Relaxed structures: Pbcn V2C(110) on Fm-3m SrS(100)

3 cells of V2C(110) on 6 of SrS(100), with [1-11] along [011]; the film is strained by +3.6% and −3.9% in the plane and +0.4% along its normal. The learned potential PET-MAD placed the film on the substrate, for up to three pairs of terminations. DFT then relaxed up to 6 Å on each side of the interface, with the rest of the substrate held and the rest of the film rigid, and the same atoms of each slab alone.

The strained slab of Pbcn V2C(110) alone (48 C and 96 V atoms), relaxed in r2SCAN+rVV10:
144
Lattice="8.5205 0 0 0 12.7808 0 0 0 26.88" pbc="T T F"
C 1.389 2.259 6.929
C 6.887 4.123 6.935
C 4.229 6.519 6.929
C 1.207 8.383 6.935
C 7.069 10.779 6.929
C 4.047 12.644 6.935
V 3.239 1.649 7.109
V 8.028 2.505 7.102
V 6.079 5.91 7.109
V 2.347 6.765 7.102
V 0.399 10.17 7.108
V 5.188 11.025 7.102
C 6.535 1.394 7.731
C 3.701 3.514 7.724
C 0.854 5.654 7.731
C 6.541 7.774 7.724
C 3.695 9.914 7.731
C 0.861 12.034 7.724
V 5.591 3.121 7.901
V 1.816 3.881 7.88
V 8.431 7.381 7.902
V 4.656 8.141 7.88
V 2.751 11.641 7.902
V 7.497 12.401 7.88
V 1.271 1.046 8.533
V 4.111 5.307 8.533
V 6.951 9.567 8.533
V 5.062 0.411 8.568
V 7.902 4.671 8.568
V 2.222 8.931 8.568
V 7.397 1.929 9.57
V 3.549 2.462 9.562
V 1.717 6.19 9.57
V 6.39 6.723 9.562
V 4.557 10.45 9.57
V 0.709 10.983 9.562
C 2.001 1.551 10.411
V 1.156 3.427 10.39
C 7.731 3.698 10.442
V 5.77 4.015 10.413
C 4.841 5.811 10.411
V 3.996 7.687 10.39
C 2.051 7.958 10.442
V 0.09 8.275 10.413
C 7.681 10.071 10.411
V 6.837 11.947 10.39
C 4.891 12.219 10.442
V 2.93 12.536 10.413
C 7.15 0.929 11.323
C 4.314 3.029 11.336
C 1.47 5.189 11.323
C 7.154 7.289 11.336
C 4.31 9.45 11.323
C 1.474 11.549 11.336
V 0.57 0.561 11.355
V 5.216 1.191 11.383
V 3.41 4.821 11.355
V 8.056 5.451 11.383
V 6.251 9.082 11.354
V 2.376 9.712 11.383
V 2.782 2.083 12.213
V 7.486 2.716 12.213
V 5.622 6.343 12.213
V 1.806 6.976 12.213
V 8.463 10.603 12.213
V 4.646 11.236 12.213
V 5.169 3.518 13.11
V 1.345 4.152 13.11
V 8.009 7.778 13.11
V 4.185 8.412 13.11
V 2.329 12.038 13.11
V 7.025 12.673 13.11
V 4.599 0.776 13.935
V 0.739 1.42 13.944
V 7.439 5.036 13.935
V 3.579 5.68 13.944
V 1.759 9.297 13.935
V 6.419 9.94 13.944
C 2.671 1.059 14
C 8.333 3.205 13.993
C 5.511 5.319 14
C 2.653 7.465 13.993
C 8.351 9.579 14
C 5.493 11.725 13.993
C 7.824 0.403 14.873
V 6.897 2.192 14.904
C 4.965 2.538 14.884
V 3.036 2.83 14.909
C 2.144 4.663 14.873
V 1.217 6.452 14.904
C 7.805 6.799 14.884
V 5.876 7.091 14.909
C 4.984 8.924 14.873
V 4.057 10.712 14.904
C 2.125 11.059 14.884
V 0.195 11.351 14.909
V 0.606 3.738 15.748
V 3.447 7.998 15.748
V 6.287 12.258 15.748
V 2.451 0.083 15.75
V 5.291 4.343 15.75
V 8.131 8.604 15.75
V 0.112 0.85 16.653
V 4.875 1.546 16.695
V 2.952 5.11 16.653
V 7.715 5.806 16.695
V 5.792 9.37 16.653
V 2.035 10.067 16.695
C 0.451 2.685 17.449
C 3.291 6.945 17.449
C 6.131 11.205 17.449
C 3.28 0.6 17.48
V 2.399 2.436 17.48
V 7.041 3.06 17.542
C 6.12 4.86 17.48
V 5.239 6.696 17.48
V 1.361 7.32 17.542
C 0.44 9.12 17.48
V 8.079 10.956 17.48
V 4.201 11.58 17.542
V 6.454 0.168 18.544
V 4.705 3.835 18.518
C 2.751 4.196 18.458
V 0.773 4.429 18.544
V 7.546 8.095 18.518
C 5.591 8.457 18.458
V 3.614 8.689 18.544
V 1.865 12.355 18.518
C 8.431 12.717 18.458
C 5.6 2.024 18.622
C 8.44 6.284 18.622
C 2.76 10.545 18.622
V 3.971 1.097 19.222
V 0.314 1.763 19.186
V 6.811 5.357 19.222
V 3.154 6.023 19.186
V 1.131 9.618 19.222
V 5.994 10.283 19.186
V 6.942 2.814 19.918
V 2.424 2.918 19.934
V 1.262 7.074 19.918
V 5.264 7.178 19.934
V 4.102 11.334 19.918
V 8.104 11.439 19.934
